Relaxed structures from a DFT study of these cases:
- an O vacancy near the interface of amorphous SiO2 on amorphous InGaZnO4
- an O vacancy with added 2 H near the interface of amorphous SiO2 on amorphous InGaZnO4

They can include metastable forms and reference structures, such as a clean host or a free molecule. Learned potentials proposed many of the starting structures, and made any amorphous part.

A periodic cell (Ga20H2In20O149Si35Zn20, charge +4), relaxed in r2SCAN:
246
Lattice="11 0 0 0 11 0 0 0 26.3236" pbc="T T T"
Si 9.292 10.016 0.097
O 7.594 9.932 0.196
O 4.677 10.232 0.194
O 9.794 0.459 0.49
O 6.738 1.866 0.517
Zn 8.887 2.054 0.502
Zn 0.443 5.759 0.517
O 1.53 7.439 0.536
O 4.627 3.68 0.633
Ga 6.259 0.118 0.738
O 2.063 2.471 0.721
O 2.004 10.344 0.834
In 5.39 5.749 0.906
O 9.544 5.965 1.003
O 6.613 7.427 1.177
O 9.984 8.963 1.15
Zn 3.018 3.846 1.913
In 8.607 7.512 1.89
Ga 0.883 8.726 1.857
O 9.202 3.205 2.037
In 1.866 0.974 2.159
O 1.136 4.756 2.166
O 6.028 10.824 2.522
Zn 4.56 9.409 2.594
O 4.327 5.423 2.705
Ga 10.772 3.638 2.817
O 2.651 8.455 2.845
O 10.944 7.5 3.105
Zn 7.893 2.503 3.162
O 0.656 10.237 3.207
O 6.082 2.918 3.303
O 3.46 10.931 3.324
O 3.209 2.51 3.35
O 0.587 2.094 3.463
O 8.144 8.558 3.648
Zn 3.678 7.014 3.695
Ga 5.587 4.592 3.825
Zn 0.877 5.958 3.787
Zn 7.447 10.337 3.802
In 5.007 1.25 3.945
O 7.057 5.713 3.91
O 8.526 0.958 4.117
Ga 2.226 9.829 4.144
O 5.108 8.297 4.202
O 10.368 4.617 4.41
In 10.58 0.627 4.61
Zn 6.832 7.496 4.784
In 9.96 8.26 4.762
Ga 2.387 2.181 4.989
O 2.41 6.209 4.972
In 8.462 5.013 5.312
O 6.244 10.996 5.279
O 1.625 0.519 5.454
O 4.835 4.673 5.505
O 2.7 9.091 5.74
O 4.073 1.804 5.802
Zn 5.058 9.439 5.849
O 9.847 10.034 5.759
O 7.368 3.32 5.863
O 8.686 6.995 5.932
O 1.787 3.6 6.02
In 7.893 1.258 6.233
Zn 10.861 3.683 6.154
Ga 3.125 4.892 6.226
O 0.252 7.357 6.22
O 10.074 1.905 6.267
Ga 2.041 7.534 6.452
O 6.241 8.059 6.8
Ga 5.712 3.668 6.856
O 9.567 4.822 7.284
In 2.076 10.552 7.296
Ga 4.5 1.067 7.444
O 3.212 6.412 7.403
Ga 10.008 6.748 7.464
O 4.338 10.233 7.542
O 6.107 1.89 7.581
Zn 9.907 9.998 7.659
O 3.93 3.911 7.764
O 6.579 5.06 7.813
Zn 5.306 6.599 7.777
Ga 7.444 8.837 7.941
O 7.842 10.716 7.891
Zn 10.519 1.752 8.23
O 1.829 8.691 8.296
O 0.328 0 8.445
Ga 8.062 4.013 8.423
O 9.199 8.26 8.368
O 2.906 1.261 8.464
O 8.64 2.199 8.494
Ga 2.611 3.065 8.679
O 0.774 3.256 8.828
O 0.435 6.27 8.774
Ga 7.046 1.135 9.167
O 4.531 7.631 9.339
In 2.397 6.962 9.389
Ga 10.916 4.72 9.539
In 4.798 9.668 9.609
O 6.841 8.828 9.711
O 6.813 3.164 9.778
O 9.07 4.824 9.833
O 5.288 0.648 9.896
Zn 1.05 9.596 9.912
O 3.405 3.169 10.462
Zn 5.272 3.925 10.605
In 8.546 9.352 10.76
O 2.943 10.14 10.805
O 7.893 0.467 10.896
O 3.532 5.848 10.861
In 3.376 1.141 10.981
Ga 5.013 6.954 11.01
O 10.504 10.089 10.978
O 6.326 5.716 11.123
O 1.484 7.971 11.139
Ga 8.153 5.716 11.157
In 8.038 2.537 11.326
O 0.603 4.933 11.324
O 10.07 2.264 11.396
O 9.135 7.212 11.641
Zn 2.507 4.455 11.652
Ga 10.855 0.678 11.847
O 4.817 8.489 12.049
O 1.49 1.461 12.19
O 6.093 2.798 12.285
In 0.269 6.837 12.314
Zn 10.426 3.832 12.418
O 8.431 4.358 12.42
In 2.734 8.887 12.684
O 7.562 9.24 12.743
Zn 8.041 0.182 13.069
O 3.908 1.535 13.059
Ga 5.72 9.512 13.334
Zn 8.304 7.581 13.434
O 9.993 10.995 13.448
O 6.126 0.341 13.486
Si 5.44 1.844 13.468
O 2.75 4.334 13.579
O 2.181 6.915 13.591
O 10.354 5.612 13.769
O 1.303 9.876 13.833
O 8.363 2.022 13.891
In 2.183 2.248 14.007
In 7.102 4.043 14.033
O 10.233 8.243 13.977
O 4.691 6.256 14.236
Si 3.085 5.775 14.324
O 4.032 9.561 14.344
Si 10.801 9.857 14.285
O 10.856 3.147 14.441
O 7.261 6.148 14.375
O 5.657 2.79 14.758
H 10.486 7.709 14.751
O 6.346 8.412 14.879
Si 9.417 2.402 15.022
Si 10.339 4.688 15.048
Si 5.954 6.787 15.116
O 8.893 3.953 15.469
H 6.298 9.024 15.649
O 10.299 9.942 15.814
O 2.858 5.582 15.893
O 2.086 2.128 15.967
Si 3.942 9.763 15.98
O 9.758 1.445 16.228
O 0.03 5.373 16.27
O 5.377 10.47 16.332
O 2.676 10.614 16.454
O 7.84 10.756 16.616
O 5.917 6.638 16.704
O 4.006 8.351 16.776
Si 9.44 10.927 16.778
Si 2.38 1.074 17.146
O 4.349 3.814 17.198
Si 6.436 0.201 17.334
Si 3.255 4.985 17.35
O 6.197 1.797 17.374
Si 4.858 7.366 17.77
Si 0.395 5.282 17.858
O 3.695 1.439 18.017
Si 4.888 2.529 18.032
O 1.834 4.549 17.994
O 1.125 1.013 18.139
O 3.91 6.162 18.25
O 0.449 6.828 18.319
O 9.908 10.676 18.275
O 10.252 4.429 18.581
O 6.356 10.622 18.826
O 5.662 8.117 18.95
Si 10.896 0.665 19.121
O 9.957 1.944 19.412
O 5.287 2.982 19.519
O 2.455 8.069 19.574
Si 1.034 7.309 19.753
Si 5.742 9.524 19.84
Si 10.158 3.466 19.89
O 4.209 9.843 20.242
O 3.055 3.949 20.507
O 0.047 8.35 20.491
O 0.419 10.968 20.453
O 1.267 5.98 20.625
O 0.55 3.486 20.688
Si 4.631 3.756 20.773
O 8.924 3.989 20.793
O 5.258 5.244 20.906
Si 3.234 8.712 20.855
Si 1.688 4.512 21.143
O 6.558 9.547 21.224
Si 0.563 9.639 21.355
O 4.04 7.546 21.64
O 2.112 9.4 21.784
O 4.856 2.921 22.129
Si 4.981 6.311 22.09
Si 8.698 3.839 22.386
O 6.432 6.872 22.473
O 7.44 2.888 22.667
O 1.826 4.631 22.74
O 10.719 9.8 22.691
Si 6.616 10.209 22.739
O 5.943 0.682 22.788
O 8.874 7.915 22.86
O 10.103 3.327 22.995
O 8.197 10.458 23.031
Si 5.998 2.263 23.058
O 8.444 5.284 23.14
O 4.296 5.499 23.337
Si 7.805 6.79 23.276
Si 9.344 9.389 23.386
Si 2.857 4.987 23.92
O 5.953 9.269 23.855
O 5.67 2.631 24.611
Si 10.544 3.36 24.555
O 0.705 2.263 24.79
O 2.94 3.629 24.819
O 2.31 6.273 24.758
O 7.552 6.882 24.886
O 9.62 9.388 24.971
O 2.808 9.023 25.097
O 2.954 0.848 25.183
O 10.878 4.844 25.166
O 9.093 3.101 25.283
Si 2.197 2.3 25.427
In 8.685 5.19 25.646
Si 2.725 7.51 25.72
In 6.16 8.388 25.654
Si 3.095 10.398 25.934
Si 5.912 3.122 26.128
O 4.279 7.218 26.198
O 6.822 4.484 26.259

A periodic cell (Ga20H2In20O149Si35Zn20, charge +4), relaxed in r2SCAN:
246
Lattice="11 0 0 0 11 0 0 0 26.3236" pbc="T T T"
Si 9.285 10.031 0.089
O 7.585 9.934 0.182
O 4.661 10.232 0.211
O 9.768 0.479 0.482
O 6.714 1.865 0.494
Zn 8.852 2.07 0.542
Zn 0.442 5.762 0.53
O 1.529 7.438 0.533
O 4.605 3.694 0.636
Ga 6.249 0.119 0.738
O 2.061 2.473 0.736
O 1.986 10.349 0.842
In 5.378 5.755 0.925
O 9.547 5.973 1.02
O 9.982 8.976 1.139
O 6.62 7.422 1.177
Zn 3.005 3.855 1.936
In 8.616 7.524 1.902
Ga 0.883 8.738 1.855
O 9.162 3.234 2.062
In 1.858 0.982 2.179
O 1.125 4.763 2.174
O 6.028 10.832 2.521
Zn 4.559 9.418 2.598
O 4.311 5.432 2.713
Ga 10.751 3.651 2.821
O 2.647 8.461 2.843
O 10.933 7.513 3.098
Zn 7.878 2.537 3.232
O 0.654 10.242 3.217
O 6.05 2.927 3.262
O 3.459 10.939 3.328
O 0.556 2.1 3.443
O 3.193 2.518 3.375
O 8.141 8.574 3.648
Zn 3.671 7.025 3.71
Ga 5.582 4.598 3.823
Zn 0.865 5.972 3.798
Zn 7.446 10.352 3.801
O 7.048 5.726 3.906
In 5.005 1.259 3.957
O 8.528 0.964 4.124
Ga 2.226 9.831 4.146
O 5.104 8.306 4.202
O 10.362 4.635 4.414
In 10.584 0.644 4.617
Zn 6.829 7.508 4.787
In 9.959 8.284 4.761
Ga 2.41 2.194 5.028
O 2.401 6.221 4.979
O 6.242 0 5.276
In 8.45 5.03 5.319
O 1.632 0.538 5.457
O 4.825 4.685 5.498
O 2.695 9.099 5.742
O 4.092 1.818 5.832
O 7.35 3.309 5.77
O 9.854 10.052 5.768
O 8.677 7.015 5.922
Zn 5.055 9.452 5.851
O 1.789 3.611 6.049
In 7.902 1.266 6.235
Zn 10.859 3.707 6.154
Ga 3.123 4.914 6.234
O 0.244 7.366 6.207
O 10.081 1.927 6.265
Ga 2.029 7.552 6.473
Ga 5.716 3.663 6.825
O 6.231 8.068 6.806
O 9.552 4.836 7.278
In 2.083 10.569 7.296
O 3.202 6.424 7.414
Ga 4.519 1.087 7.496
Ga 9.999 6.764 7.455
O 4.327 10.251 7.537
O 6.134 1.91 7.566
Zn 9.909 10.014 7.672
O 3.943 3.93 7.768
O 6.596 5.054 7.772
Zn 5.303 6.595 7.779
Ga 7.443 8.848 7.94
O 7.847 10.725 7.884
Zn 10.531 1.778 8.228
O 1.822 8.703 8.291
O 0.337 0.024 8.436
Ga 8.06 4.021 8.441
O 9.195 8.272 8.359
O 2.9 1.291 8.477
O 8.646 2.211 8.474
Ga 2.604 3.101 8.671
O 0.428 6.291 8.748
O 0.769 3.289 8.844
Ga 7.074 1.14 9.163
O 4.524 7.631 9.337
In 2.375 6.98 9.409
Ga 10.906 4.76 9.546
In 4.802 9.67 9.591
O 6.833 8.846 9.707
O 5.284 0.669 9.823
O 6.82 3.168 9.782
O 9.06 4.831 9.842
Zn 1.042 9.611 9.912
O 3.404 3.197 10.46
Zn 5.271 3.919 10.608
In 8.541 9.326 10.786
O 2.969 10.151 10.785
O 7.886 0.475 10.891
In 3.377 1.158 10.934
O 3.494 5.877 10.893
O 10.482 10.127 10.941
Ga 4.988 6.96 11.009
O 6.279 5.697 11.107
O 1.482 7.999 11.147
Ga 8.107 5.723 11.154
In 8.027 2.54 11.345
O 0.595 5.017 11.316
O 10.062 2.306 11.408
Zn 2.461 4.461 11.638
O 9.065 7.214 11.592
Ga 10.831 0.7 11.838
O 1.489 1.475 12.119
O 4.8 8.468 12.083
O 6.082 2.797 12.286
Zn 10.41 3.9 12.383
O 8.406 4.377 12.427
In 0.21 6.944 12.363
In 2.717 8.94 12.68
O 7.543 9.251 12.752
O 3.906 1.514 13.037
Zn 8.057 0.174 13.076
Ga 5.725 9.514 13.33
O 10.011 0.065 13.452
O 6.131 0.348 13.502
Si 5.431 1.843 13.467
Zn 8.426 7.652 13.501
O 2.788 4.312 13.582
O 2.263 6.929 13.603
O 10.251 8.298 13.698
O 10.46 5.514 13.762
O 1.31 9.955 13.824
O 8.336 2.04 13.91
In 2.145 2.139 13.968
In 7.122 4.029 14.056
Si 3.154 5.761 14.23
Si 10.767 9.765 14.18
O 7.317 6.143 14.405
O 4.734 6.168 14.399
O 4.043 9.573 14.354
O 10.888 3.059 14.454
O 5.639 2.799 14.757
O 6.354 8.408 14.894
Si 9.438 2.344 15.019
Si 10.395 4.607 15.039
Si 6.042 6.784 15.168
O 8.958 3.918 15.506
H 6.338 9.027 15.657
O 10.217 9.853 15.714
O 2.167 2.149 15.939
H 1.721 5.56 15.943
O 2.728 5.561 15.893
Si 3.955 9.77 15.981
O 9.744 1.376 16.225
O 0.204 5.234 16.263
O 5.378 10.48 16.355
O 2.69 10.613 16.48
O 7.839 10.695 16.68
Si 9.453 10.835 16.73
O 6.001 6.67 16.762
O 4.029 8.346 16.774
Si 2.403 1.09 17.128
O 4.39 3.832 17.165
Si 6.444 0.192 17.36
O 6.231 1.798 17.372
Si 3.302 4.956 17.441
Si 4.909 7.401 17.774
Si 0.385 5.2 17.913
O 3.71 1.47 18.011
Si 4.925 2.528 18.016
O 1.873 4.543 18.039
O 1.137 1.074 18.11
O 3.942 6.187 18.224
O 9.998 10.59 18.208
O 0.392 6.754 18.325
O 10.263 4.296 18.569
O 6.293 10.66 18.866
O 5.668 8.138 18.982
Si 10.931 0.604 19.072
O 9.949 1.837 19.437
O 5.294 3.021 19.495
O 2.405 7.987 19.591
Si 0.97 7.254 19.768
Si 10.164 3.355 19.91
Si 5.693 9.547 19.871
O 4.139 9.804 20.24
O 0.503 10.891 20.376
O 3.062 3.979 20.494
O 10.99 8.301 20.498
O 1.17 5.902 20.614
O 0.573 3.395 20.686
Si 4.638 3.762 20.771
O 8.939 3.921 20.791
O 5.281 5.24 20.913
Si 3.19 8.654 20.862
Si 1.672 4.465 21.152
Si 0.536 9.6 21.338
O 6.496 9.572 21.256
O 4.023 7.507 21.637
O 2.063 9.308 21.808
O 4.846 2.905 22.108
Si 4.984 6.296 22.106
Si 8.693 3.824 22.39
O 6.422 6.882 22.494
O 10.659 9.848 22.635
O 7.425 2.885 22.671
O 1.823 4.611 22.74
O 5.904 0.69 22.836
Si 6.571 10.216 22.777
O 8.862 7.928 22.857
O 10.094 3.318 23.012
Si 5.979 2.274 23.072
O 8.444 5.288 23.092
O 8.151 10.463 23.058
O 4.294 5.47 23.337
Si 7.81 6.786 23.274
Si 9.319 9.407 23.383
Si 2.849 4.979 23.927
O 5.908 9.264 23.878
O 5.64 2.679 24.606
Si 10.53 3.359 24.577
O 2.308 6.281 24.741
O 0.69 2.261 24.811
O 2.922 3.627 24.828
O 7.567 6.872 24.884
O 9.631 9.413 24.959
O 2.799 9.027 25.103
O 2.943 0.848 25.193
O 10.869 4.846 25.176
O 9.078 3.106 25.304
Si 2.185 2.297 25.446
In 8.677 5.19 25.681
Si 2.721 7.51 25.718
In 6.16 8.377 25.666
Si 3.083 10.399 25.947
Si 5.89 3.135 26.135
O 4.275 7.213 26.192
O 6.808 4.491 26.275

A periodic cell (Ga20H2In20O149Si35Zn20, charge +4), relaxed in r2SCAN:
246
Lattice="11 0 0 0 11 0 0 0 26.3236" pbc="T T T"
Si 9.29 10.083 0.103
O 7.594 9.968 0.219
O 6.702 1.896 0.386
O 4.617 10.273 0.357
O 9.75 0.536 0.497
O 4.627 3.75 0.589
Zn 0.483 5.773 0.571
O 1.567 7.456 0.553
Ga 6.269 0.174 0.746
Zn 8.817 2.135 0.652
O 2.085 2.531 0.766
O 1.918 10.398 0.816
In 5.452 5.781 0.91
O 9.591 5.958 1.091
O 10.007 9.024 1.148
O 6.763 7.396 1.198
Ga 0.864 8.826 1.841
Zn 3.025 3.929 1.924
In 8.74 7.547 2.017
In 1.762 1.046 2.174
O 9.16 3.133 2.27
O 1.093 4.796 2.262
Zn 4.484 9.568 2.435
O 6.079 10.946 2.537
O 4.35 5.499 2.686
O 2.518 8.556 2.842
Ga 10.721 3.706 2.96
O 6.098 3 3.216
O 10.828 7.593 3.176
O 0.646 10.42 3.175
O 3.419 0.052 3.252
O 3.266 2.697 3.423
Zn 7.919 2.569 3.592
Zn 3.588 7.104 3.576
O 0.651 2.226 3.658
Ga 5.581 4.638 3.81
O 8.166 8.602 3.795
In 4.993 1.352 3.882
Zn 0.764 6.038 3.856
Zn 7.372 10.377 3.901
O 7.069 5.756 4.026
O 5.018 8.416 3.977
Ga 2.196 9.942 4.153
O 8.59 0.861 4.314
O 10.279 4.683 4.559
Zn 6.639 7.561 4.596
In 10.657 0.643 4.745
O 2.407 6.24 4.897
Ga 2.425 2.328 5.009
In 9.945 8.274 4.96
O 6.061 0.071 5.28
O 1.851 0.629 5.449
O 4.846 4.794 5.513
In 8.335 5.144 5.575
O 7.35 3.223 5.67
O 2.743 9.072 5.677
O 4.253 2.129 5.846
Zn 4.937 9.436 5.752
O 10.919 9.837 5.854
Zn 10.828 3.713 6.239
Ga 3.131 5.016 6.158
O 0.244 7.015 6.225
O 1.858 3.622 6.3
O 8.636 7.184 6.288
In 7.878 1.224 6.387
O 10.123 1.907 6.389
Ga 1.974 7.579 6.439
O 6.109 7.98 6.593
Ga 5.663 3.534 6.691
O 8.332 10.234 6.906
In 2 10.52 7.246
Ga 4.514 1.058 7.351
O 9.485 4.814 7.373
O 3.191 6.432 7.369
Ga 7.641 8.612 7.501
O 4.268 10.255 7.465
Zn 10.092 9.898 7.646
O 6.117 1.867 7.698
O 6.615 4.912 7.698
Zn 5.32 6.573 7.69
Ga 10.143 6.654 7.683
O 4.032 3.964 7.932
O 1.669 8.601 8.171
O 2.875 1.303 8.296
Zn 10.398 1.705 8.353
Ga 2.444 3.086 8.408
O 0.37 0.034 8.521
O 8.461 2.134 8.528
Ga 8.045 4.004 8.589
O 9.349 8.178 8.55
O 0.655 3.179 8.883
O 0.522 6.093 8.944
O 4.505 7.699 9.232
O 6.975 9.291 9.178
In 2.443 6.984 9.364
In 4.913 9.718 9.441
Ga 6.839 1.503 9.556
Zn 4.902 4.07 9.741
Ga 10.995 4.592 9.838
O 5.158 0.716 9.896
Zn 0.989 9.537 9.91
O 9.148 4.684 9.972
O 6.684 3.38 10.083
O 3.156 3.122 10.339
O 6.82 6.56 10.314
In 8.572 8.98 10.492
O 2.862 10.06 10.528
In 3.171 1.094 10.672
O 3.912 5.646 10.675
Ga 5.178 6.991 10.831
O 10.346 10.108 10.81
O 7.692 0.844 11.107
Ga 8.245 5.837 11.067
O 1.573 7.886 11.122
O 9.886 2.389 11.449
O 9.385 7.182 11.533
O 0.81 4.834 11.568
Ga 10.576 0.697 11.674
Zn 2.794 4.442 11.712
In 7.789 2.774 11.943
O 4.878 8.422 11.961
O 1.316 1.488 12.171
In 0.33 6.811 12.443
O 7.671 9.177 12.424
Zn 0.283 3.193 12.481
In 2.873 8.97 12.528
O 3.83 0.481 12.637
O 7.831 4.798 12.553
Zn 8.048 0.072 12.94
O 5.737 2.504 12.872
H 8.567 5.014 13.174
O 10.029 0.033 13.365
Si 5.132 1.077 13.437
Zn 8.7 7.788 13.418
Ga 5.958 9.043 13.371
O 2.239 6.962 13.53
O 3.262 4.457 13.63
O 10.506 8.352 13.681
O 6.21 10.902 13.65
O 9.929 5.754 13.845
O 1.442 10.062 13.772
O 8.238 1.98 13.931
In 2.255 1.003 14.073
Si 10.855 9.843 14.146
Si 3.194 5.967 14.325
O 4.765 6.407 14.283
O 6.975 7.62 14.317
O 10.667 3.255 14.367
O 4.221 9.187 14.423
In 4.971 3.59 14.6
O 4.371 1.624 14.791
Si 9.282 2.47 15.018
Si 10.198 4.743 15.045
O 6.573 4.925 15.092
Si 6.125 6.536 15.157
H 7.465 4.548 15.42
O 8.832 3.981 15.628
O 10.358 9.992 15.682
O 1.774 1.895 15.813
O 2.909 5.745 15.884
Si 4.05 9.611 16.008
O 9.722 1.478 16.177
O 0.128 5.291 16.191
O 2.765 10.579 16.253
O 5.404 10.369 16.407
O 7.876 10.74 16.579
O 6.082 6.947 16.692
Si 9.477 10.933 16.669
O 4.405 3.801 16.818
Si 2.326 0.984 17.031
O 3.928 8.339 16.997
O 6.183 1.769 17.223
Si 6.482 0.143 17.297
Si 3.349 5.044 17.268
O 3.631 1.527 17.831
Si 4.878 2.52 17.846
Si 0.497 5.239 17.774
Si 4.979 7.413 17.82
O 1.974 4.534 17.922
O 1.22 0.808 18.162
O 4.184 6.044 18.207
O 9.931 10.64 18.172
O 0.554 6.779 18.255
O 10.398 4.387 18.561
O 6.385 10.691 18.844
O 5.751 8.134 19.037
Si 10.905 0.581 19.067
O 10.039 1.916 19.321
O 5.2 3.171 19.265
O 2.524 7.95 19.584
Si 1.065 7.253 19.72
Si 10.261 3.413 19.859
Si 5.777 9.577 19.86
O 4.216 9.838 20.207
O 0.082 8.313 20.435
O 3.09 4.021 20.528
O 0.334 10.921 20.45
O 1.198 5.922 20.61
O 0.626 3.397 20.71
Si 4.674 3.822 20.663
O 9.031 3.932 20.773
Si 3.266 8.688 20.834
O 5.327 5.288 20.863
Si 1.696 4.497 21.166
Si 0.567 9.595 21.328
O 6.55 9.614 21.266
O 4.078 7.561 21.67
O 2.126 9.391 21.726
O 4.999 2.879 21.917
Si 5.019 6.315 22.082
Si 8.777 3.84 22.37
O 6.451 6.885 22.513
O 7.519 2.891 22.659
O 10.773 9.738 22.699
O 1.825 4.662 22.759
Si 6.658 10.251 22.785
O 5.979 0.716 22.873
O 8.888 7.944 22.855
Si 6.051 2.312 23.005
O 8.252 10.496 23.011
O 10.143 3.335 23.061
O 8.505 5.305 23.06
O 4.322 5.451 23.287
Si 7.856 6.785 23.258
Si 9.374 9.409 23.389
Si 2.883 5.003 23.92
O 6.029 9.311 23.925
O 5.638 2.796 24.506
Si 10.564 3.381 24.627
O 2.941 3.649 24.825
O 2.405 6.306 24.77
O 0.717 2.273 24.859
O 7.634 6.869 24.876
O 9.616 9.437 24.981
O 2.844 9.058 25.133
O 2.989 0.889 25.234
O 10.923 4.877 25.207
O 9.135 3.144 25.397
Si 2.216 2.333 25.466
In 8.732 5.232 25.714
In 6.293 8.372 25.687
Si 2.779 7.54 25.751
Si 3.073 10.434 25.982
Si 5.896 3.186 26.054
O 6.843 4.519 26.233
O 4.342 7.283 26.247

A periodic cell (Ga20H2In20O149Si35Zn20, charge +4), relaxed in r2SCAN:
246
Lattice="11 0 0 0 11 0 0 0 26.3236" pbc="T T T"
Si 9.35 10.073 0.101
O 7.657 9.96 0.216
O 4.754 10.227 0.158
O 9.839 0.51 0.529
O 6.789 1.877 0.486
Zn 0.509 5.778 0.546
O 1.617 7.444 0.507
Zn 8.887 2.095 0.618
O 4.7 3.707 0.617
Ga 6.307 0.14 0.736
O 2.184 2.482 0.75
O 2.064 10.366 0.8
In 5.471 5.769 0.877
O 9.606 5.968 1.036
O 6.707 7.436 1.149
O 10.065 8.986 1.107
Ga 0.948 8.762 1.812
Zn 3.062 3.89 1.926
In 8.688 7.558 1.882
In 1.837 0.994 2.152
O 9.154 3.197 2.189
O 1.135 4.753 2.19
O 6.037 10.86 2.511
O 4.342 5.465 2.648
Zn 4.57 9.465 2.575
O 2.698 8.508 2.807
Ga 10.765 3.654 2.863
O 10.996 7.535 3.078
O 0.703 10.308 3.136
O 6.07 2.928 3.221
O 3.462 0.007 3.297
Zn 7.897 2.503 3.407
O 3.234 2.644 3.441
O 0.606 2.127 3.493
O 8.213 8.614 3.646
Zn 3.702 7.053 3.661
Ga 5.578 4.6 3.764
Zn 0.869 5.97 3.797
Zn 7.397 10.339 3.821
In 4.996 1.303 3.948
O 7.042 5.724 3.878
Ga 2.235 9.871 4.11
O 8.573 0.868 4.229
O 5.133 8.333 4.173
O 10.399 4.604 4.486
In 10.641 0.64 4.654
Zn 6.851 7.521 4.75
In 10.005 8.224 4.771
O 2.439 6.214 4.916
Ga 2.451 2.275 5.059
O 6.172 0.027 5.261
In 8.445 5.039 5.285
O 1.733 0.614 5.43
O 4.814 4.724 5.458
O 7.335 3.278 5.662
O 2.654 9.082 5.685
Zn 5.021 9.455 5.843
O 10.584 9.882 5.798
O 4.175 2.005 5.876
O 8.63 7.035 5.869
O 0.236 7.052 6.15
Ga 3.143 5 6.202
In 7.875 1.266 6.3
O 10.083 1.891 6.332
O 1.827 3.611 6.302
Zn 10.812 3.689 6.253
Ga 1.957 7.568 6.439
Ga 5.67 3.595 6.688
O 6.204 8.069 6.79
In 1.928 10.537 7.229
O 9.434 4.851 7.288
O 3.185 6.464 7.377
Ga 4.434 1.084 7.516
O 6.087 1.913 7.549
Ga 10.008 6.692 7.492
O 4.213 10.255 7.488
Zn 9.964 9.886 7.616
O 8.096 10.567 7.55
O 6.48 4.989 7.76
Zn 5.283 6.648 7.761
O 3.958 3.978 7.891
Ga 7.489 8.824 7.865
O 1.629 8.652 8.175
O 2.703 1.341 8.28
Zn 10.314 1.705 8.323
O 9.198 8.159 8.324
Ga 2.323 3.147 8.361
O 0.257 0.01 8.514
O 8.441 2.311 8.468
Ga 7.994 4.137 8.491
O 0.516 3.255 8.848
O 0.412 6.195 8.847
Ga 6.778 1.57 9.291
In 2.336 7.026 9.349
O 4.447 7.707 9.294
O 5.003 0.807 9.612
O 6.815 9.087 9.597
In 4.747 9.733 9.559
Ga 10.823 4.722 9.716
Zn 4.823 4.25 9.75
O 8.985 4.81 9.936
Zn 0.905 9.672 9.935
O 6.53 3.339 9.984
O 3.014 3.229 10.253
In 3.117 1.232 10.612
O 2.776 10.22 10.642
O 3.586 5.754 10.689
In 8.337 9.869 10.748
O 7.5 0.781 10.794
O 6.396 6.011 10.771
Ga 4.959 7.013 10.97
O 10.365 10.282 11.044
O 1.492 8.032 11.094
Ga 8.119 5.861 11.191
O 0.473 4.966 11.517
Zn 2.46 4.471 11.622
O 9.608 2.242 11.743
In 7.62 2.73 11.71
O 9.198 7.237 11.665
O 4.742 8.618 11.889
Ga 10.645 0.764 12.093
In 0.203 6.986 12.312
O 1.108 1.9 12.419
O 3.677 1.108 12.644
Zn 10.779 3.486 12.553
O 8.234 4.59 12.581
In 2.714 9.029 12.632
O 7.643 9.536 12.71
O 5.954 2.655 12.932
Ga 5.801 9.201 13.334
Si 5.058 1.399 13.418
H 7.668 4.816 13.361
Zn 8.497 7.92 13.377
O 2.645 4.285 13.544
O 5.969 0.085 13.598
O 2.017 6.879 13.551
O 9.896 0.069 13.693
O 1.305 10.13 13.694
Zn 7.93 0.189 13.802
O 10.372 8.337 13.814
O 4.536 6.235 13.939
O 6.679 7.628 14.022
In 2.365 2.154 14.089
Si 2.992 5.758 14.219
Si 10.842 9.828 14.282
O 4.121 9.254 14.384
O 10.339 3.436 14.519
O 9.566 6.075 14.573
O 7.935 2.024 14.667
O 6.726 5.046 14.745
Si 5.909 6.436 14.825
H 10.07 6.872 14.848
O 4.504 1.986 14.851
In 6.156 3.189 15.242
Si 9.246 2.514 15.461
Si 9.973 4.788 15.478
O 2.995 5.585 15.823
O 10.453 9.871 15.867
O 1.818 2.146 16.004
Si 4.009 9.725 15.961
O 2.779 10.724 16.229
O 9.936 1.4 16.349
O 8.836 3.907 16.263
O 0.226 5.245 16.312
O 5.447 10.425 16.28
O 5.835 6.917 16.362
O 7.957 10.764 16.521
Si 9.579 10.861 16.797
O 4.59 3.817 17.026
O 3.885 8.484 16.982
Si 2.344 1.061 17.07
Si 6.522 0.142 17.217
O 6.219 1.809 17.17
Si 3.457 5.028 17.259
Si 4.966 7.466 17.636
O 3.672 1.508 17.924
Si 0.633 5.206 17.885
Si 4.912 2.498 17.986
O 2.111 4.525 17.988
O 1.213 0.78 18.167
O 4.19 6.141 18.157
O 0.631 6.759 18.324
O 9.915 10.584 18.328
O 10.528 4.345 18.651
O 5.869 8.17 18.794
O 6.421 10.732 18.759
Si 10.954 0.548 19.149
O 10.077 1.877 19.416
O 5.359 2.967 19.435
O 2.614 7.925 19.613
Si 5.875 9.538 19.74
Si 1.172 7.216 19.78
Si 10.332 3.376 19.936
O 4.333 9.782 20.151
O 3.171 3.894 20.512
O 0.206 8.269 20.525
O 0.454 10.89 20.507
O 1.329 5.854 20.622
Si 4.746 3.722 20.748
O 0.702 3.329 20.774
O 9.097 3.939 20.817
Si 3.391 8.66 20.834
O 5.374 5.205 20.879
O 6.689 9.572 21.125
Si 1.803 4.418 21.175
Si 0.711 9.566 21.385
O 4.213 7.533 21.652
O 2.282 9.387 21.747
O 5.005 2.856 22.066
Si 5.125 6.271 22.078
Si 8.838 3.827 22.411
O 6.585 6.815 22.436
O 7.561 2.9 22.685
Si 6.799 10.201 22.656
O 6.112 0.663 22.78
O 1.956 4.591 22.758
O 10.928 9.689 22.763
O 9.006 7.905 22.869
O 8.394 10.459 22.863
Si 6.129 2.244 23.05
O 10.211 3.295 23.063
O 8.595 5.281 23.147
O 4.429 5.459 23.321
Si 7.938 6.78 23.276
Si 9.482 9.386 23.367
O 6.194 9.236 23.784
Si 2.982 4.983 23.925
O 5.739 2.634 24.58
Si 10.64 3.358 24.626
O 2.429 6.292 24.715
O 0.806 2.268 24.85
O 3.046 3.642 24.845
O 7.656 6.882 24.878
O 9.652 9.476 24.959
O 2.884 9.04 25.069
O 3.058 0.87 25.18
O 10.976 4.857 25.195
O 9.203 3.107 25.377
Si 2.308 2.314 25.453
In 6.266 8.411 25.628
In 8.769 5.199 25.665
Si 2.815 7.525 25.692
Si 3.169 10.41 25.917
Si 5.974 3.137 26.101
O 6.888 4.497 26.21
O 4.374 7.247 26.165
